Relaxed structures from a DFT study of these cases:
- the reaction La* + CH3CN(g) → La(CH3CN)* at a top La atom (originally bonded to 9 F) on LaF3(0001)
- the reaction La(CH3CN)* + 3 F* → La vacancy + LaF3(CH3CN)(g) at a top La atom (originally bonded to 9 F) on LaF3(0001)
- the reaction La* + 3 F* → La vacancy + LaF3(g) at a top La atom (originally bonded to 9 F) on LaF3(0001)
- the reaction La* + 3 F* + CH3CN(g) → La vacancy + LaF3(CH3CN)(g) at a top La atom (originally bonded to 9 F) on LaF3(0001)
- the etch reaction LaF3(s) + CH3CN(g) → LaF3(CH3CN)(g) of bulk LaF3 (P-3c1)
- a top La atom (originally bonded to 9 F) carrying 1 CH3CN on LaF3(0001)

They can include metastable forms and reference structures, such as a clean host or a free molecule. Learned potentials proposed many of the starting structures, and made any amorphous part.

A slab (2 C, 81 F, 3 H, 27 La and 1 N atoms), relaxed in r2SCAN+rVV10 with the first 24 atoms held:
114
Lattice="12.3864 0 0 6.1932 10.727 0 0 0 30" pbc="T T F"
F 9.851 0.834 6.003
F 6.738 0.966 6.004
F 1.99 1.778 6.003
F 3.66 4.408 6.004
F 12.938 4.535 6
F 8.18 5.353 6.004
F 9.845 7.982 6
F 6.738 8.114 6.003
F 14.376 8.937 6
F 10.323 3.577 6.57
F 16.513 7.152 6.57
F 10.322 10.725 6.57
F 0 0 7.025
F 6.193 3.575 7.03
F 12.386 7.151 7.018
La 8.314 2.275 7.205
La 4.007 2.389 7.205
La 12.455 2.486 7.204
La 14.505 5.848 7.205
La 10.198 5.968 7.205
La 6.259 6.062 7.205
La 8.312 9.424 7.204
La 16.392 9.543 7.204
La 12.455 9.638 7.205
F 8.257 0 8.011
F 2.065 3.576 8.008
F 8.259 7.151 8.008
F 2.273 0.898 8.418
F 5.829 1.154 8.419
F 10.474 1.518 8.413
F 8.472 4.475 8.414
F 12.027 4.734 8.409
F 4.276 5.097 8.426
F 14.659 8.051 8.408
F 5.834 8.311 8.408
F 10.469 8.67 8.41
F 8.114 2.132 9.605
F 12.677 2.393 9.61
F 3.976 2.634 9.612
F 14.293 5.718 9.605
F 6.49 5.972 9.599
F 10.189 6.211 9.608
F 8.115 9.281 9.607
F 12.666 9.52 9.607
F 16.374 9.779 9.603
F 4.125 0.008 10.381
F 10.317 3.573 10.372
F 4.129 7.145 10.383
La 10.278 1.216 10.837
La 12.372 4.723 10.835
La 8.299 4.791 10.835
La 6.188 8.301 10.825
La 10.282 8.376 10.835
La 14.493 8.361 10.828
F 0.003 0.006 10.873
La 2.112 1.225 10.855
La 6.181 1.156 10.852
F 6.194 3.583 10.853
La 4.087 4.781 10.857
F 12.384 7.153 10.911
F 14.442 3.587 11.305
F 8.258 7.156 11.289
F 14.443 10.721 11.282
F 5.914 5.986 12.046
F 4.249 2.147 12.082
F 12.091 2.424 12.068
F 8.419 2.62 12.062
F 10.417 5.683 12.062
F 14.631 6.176 12.054
F 16.624 9.288 12.055
F 12.085 9.585 12.064
F 8.435 9.773 12.067
F 6.538 8.328 13.247
F 10.129 0.903 13.255
F 6.541 1.193 13.264
F 1.893 1.508 13.269
F 3.993 4.503 13.324
F 12.696 4.793 13.269
F 8.081 5.049 13.27
F 10.161 8.046 13.264
F 14.263 8.598 13.258
F 16.515 7.183 13.629
F 4.116 0.008 13.698
F 10.313 3.565 13.671
La 14.565 6.01 14.44
La 6.106 6.067 14.434
La 8.367 2.395 14.47
La 12.313 2.483 14.469
La 10.269 5.834 14.466
La 16.465 9.436 14.457
La 8.368 9.538 14.467
La 12.3 9.618 14.464
La 4.074 2.258 14.568
F 18.564 10.725 14.649
F 6.189 3.591 14.739
F 12.377 7.141 14.735
F 14.432 3.62 15.065
F 8.247 7.135 15.071
F 14.456 10.715 15.055
F 2.466 0.808 15.68
F 5.708 0.889 15.671
F 10.383 1.764 15.674
F 8.751 4.405 15.694
F 11.806 4.506 15.695
F 4.18 5.562 15.723
F 14.933 8.011 15.687
F 5.664 8.126 15.669
F 10.367 8.924 15.684
N 4.207 2.989 17.175
C 4.32 3.869 17.907
H 4.477 5.906 18.174
C 4.464 5.002 18.786
H 5.393 4.925 19.35
H 3.627 5.049 19.483

A slab (2 C, 81 F, 3 H, 27 La and 1 N atoms), relaxed in r2SCAN+rVV10 with the first 24 atoms held:
114
Lattice="12.3864 0 0 6.1932 10.727 0 0 0 30" pbc="T T F"
F 9.851 0.834 6.003
F 6.738 0.966 6.004
F 1.99 1.778 6.003
F 3.66 4.408 6.004
F 12.938 4.535 6
F 8.18 5.353 6.004
F 9.845 7.982 6
F 6.738 8.114 6.003
F 14.376 8.937 6
F 10.323 3.577 6.57
F 16.513 7.152 6.57
F 10.322 10.725 6.57
F 0 0 7.025
F 6.193 3.575 7.03
F 12.386 7.151 7.018
La 8.314 2.275 7.205
La 4.007 2.389 7.205
La 12.455 2.486 7.204
La 14.505 5.848 7.205
La 10.198 5.968 7.205
La 6.259 6.062 7.205
La 8.312 9.424 7.204
La 16.392 9.543 7.204
La 12.455 9.638 7.205
F 8.258 0 8.01
F 2.065 3.576 8.007
F 8.259 7.151 8.006
F 2.271 0.897 8.418
F 5.829 1.157 8.416
F 10.475 1.518 8.412
F 8.47 4.475 8.413
F 12.028 4.737 8.412
F 4.278 5.094 8.425
F 14.657 8.05 8.409
F 5.836 8.313 8.406
F 10.471 8.667 8.41
F 8.117 2.133 9.604
F 12.677 2.397 9.612
F 3.971 2.63 9.615
F 14.303 5.711 9.607
F 6.49 5.977 9.597
F 10.178 6.207 9.61
F 8.119 9.279 9.607
F 12.667 9.529 9.606
F 16.375 9.776 9.602
F 4.125 0.006 10.384
F 10.318 3.575 10.377
F 4.126 7.146 10.388
La 6.181 1.156 10.848
La 10.279 1.216 10.834
F 6.192 3.584 10.841
La 12.375 4.723 10.841
La 8.298 4.793 10.832
La 6.187 8.304 10.821
La 10.278 8.373 10.835
La 14.49 8.362 10.83
F 0.005 0.007 10.859
La 2.112 1.225 10.856
La 4.082 4.781 10.854
F 12.382 7.152 10.884
F 14.442 3.584 11.307
F 8.254 7.155 11.289
F 14.445 10.723 11.273
F 5.913 5.979 12.039
F 4.259 2.142 12.091
F 12.085 2.417 12.074
F 8.415 2.628 12.061
F 10.429 5.688 12.069
F 14.613 6.182 12.06
F 16.635 9.295 12.054
F 12.079 9.569 12.066
F 8.431 9.78 12.071
F 6.547 8.318 13.241
F 10.114 0.904 13.253
F 6.563 1.165 13.251
F 1.898 1.523 13.272
F 3.973 4.498 13.316
F 12.705 4.771 13.276
F 8.094 5.066 13.271
F 10.136 8.042 13.266
F 14.272 8.629 13.251
F 16.509 7.183 13.623
F 4.117 0.009 13.708
F 10.305 3.57 13.686
La 6.108 6.074 14.418
La 8.364 2.381 14.462
La 12.313 2.487 14.477
La 10.263 5.838 14.473
La 14.571 5.998 14.456
La 16.461 9.437 14.457
La 8.369 9.534 14.471
La 12.308 9.619 14.465
F 12.37 -0.001 14.634
La 4.059 2.262 14.574
F 6.194 3.591 14.707
F 12.376 7.138 14.704
F 14.432 3.615 15.084
F 8.245 7.131 15.097
F 14.46 10.714 15.074
F 2.461 0.805 15.679
F 5.724 0.906 15.657
F 10.381 1.763 15.674
F 8.707 4.397 15.72
F 11.796 4.514 15.7
F 4.202 5.54 15.703
F 14.921 8.011 15.67
F 5.667 8.127 15.661
F 10.375 8.916 15.682
N 4.37 2.957 17.196
H 7.014 4.603 17.447
C 5.135 3.719 17.596
H 5.681 5.689 17.949
C 6.103 4.687 18.05
H 6.362 4.508 19.093

A slab (2 C, 81 F, 3 H, 27 La and 1 N atoms), relaxed in r2SCAN+rVV10 with the first 24 atoms held:
114
Lattice="12.3864 0 0 6.1932 10.727 0 0 0 30" pbc="T T F"
F 9.851 0.834 6.003
F 6.738 0.966 6.004
F 1.99 1.778 6.003
F 3.66 4.408 6.004
F 12.938 4.535 6
F 8.18 5.353 6.004
F 9.845 7.982 6
F 6.738 8.114 6.003
F 14.376 8.937 6
F 10.323 3.577 6.57
F 16.513 7.152 6.57
F 10.322 10.725 6.57
F 0 0 7.025
F 6.193 3.575 7.03
F 12.386 7.151 7.018
La 8.314 2.275 7.205
La 4.007 2.389 7.205
La 12.455 2.486 7.204
La 14.505 5.848 7.205
La 10.198 5.968 7.205
La 6.259 6.062 7.205
La 8.312 9.424 7.204
La 16.392 9.543 7.204
La 12.455 9.638 7.205
F 8.257 0 8.013
F 2.066 3.576 8.01
F 8.258 7.151 8.009
F 2.274 0.899 8.418
F 5.829 1.154 8.416
F 10.472 1.518 8.412
F 8.472 4.477 8.412
F 12.029 4.734 8.411
F 4.275 5.095 8.425
F 14.659 8.051 8.408
F 5.836 8.31 8.406
F 10.468 8.668 8.41
F 8.11 2.139 9.604
F 12.675 2.389 9.612
F 3.98 2.632 9.616
F 14.296 5.718 9.607
F 6.487 5.968 9.597
F 10.187 6.209 9.61
F 8.113 9.285 9.607
F 12.665 9.52 9.607
F 16.381 9.778 9.603
F 4.125 0.005 10.377
F 10.319 3.575 10.369
F 4.127 7.146 10.381
La 6.178 1.155 10.848
La 10.28 1.217 10.836
La 12.374 4.723 10.84
La 8.299 4.791 10.833
La 6.185 8.304 10.821
La 10.281 8.375 10.835
La 14.491 8.36 10.83
F 0.005 0.007 10.883
La 2.113 1.223 10.855
F 6.192 3.583 10.869
La 4.083 4.782 10.853
F 12.382 7.152 10.91
F 14.442 3.584 11.305
F 8.255 7.155 11.287
F 14.444 10.723 11.273
F 5.913 5.992 12.038
F 4.245 2.135 12.089
F 12.084 2.431 12.073
F 8.43 2.622 12.06
F 10.418 5.68 12.068
F 14.625 6.175 12.059
F 16.625 9.288 12.054
F 12.08 9.584 12.064
F 8.443 9.772 12.07
F 6.538 8.334 13.245
F 10.135 0.904 13.255
F 6.553 1.184 13.252
F 1.886 1.504 13.273
F 3.989 4.497 13.314
F 12.696 4.788 13.277
F 8.086 5.053 13.271
F 10.159 8.042 13.267
F 14.262 8.611 13.252
F 16.51 7.183 13.624
F 4.119 0.01 13.708
F 10.306 3.57 13.688
La 6.107 6.072 14.416
La 8.363 2.385 14.463
La 12.309 2.482 14.476
La 10.268 5.836 14.472
La 14.571 6.002 14.454
La 16.467 9.436 14.457
La 8.37 9.539 14.47
La 12.305 9.616 14.463
La 4.065 2.261 14.573
F 6.196 3.593 14.727
F 12.377 7.138 14.731
F 18.563 10.724 14.664
F 14.431 3.614 15.068
F 8.248 7.133 15.08
F 14.46 10.712 15.056
F 2.469 0.808 15.681
F 5.726 0.901 15.658
F 10.374 1.763 15.676
F 8.71 4.401 15.72
F 11.798 4.506 15.702
F 4.197 5.537 15.702
F 14.93 8.014 15.672
F 5.666 8.114 15.666
F 10.37 8.922 15.684
N 4.361 2.953 17.197
H 6.998 4.607 17.464
C 5.119 3.721 17.598
H 5.655 5.698 17.925
C 6.078 4.699 18.05
H 6.319 4.539 19.101

A molecule (2 C, 3 F, 3 H, 1 La and 1 N atoms), relaxed in r2SCAN+rVV10:
10
pbc="F F F"
La -0.122 1.753 2.094
F -2.128 1.674 2.796
F 1.299 1.012 3.493
F 0.411 3.626 1.235
N -0.019 -0.001 0.012
C 0.041 -0.736 -0.871
C 0.115 -1.656 -1.978
H 0.995 -1.434 -2.582
H -0.777 -1.561 -2.596
H 0.185 -2.677 -1.604
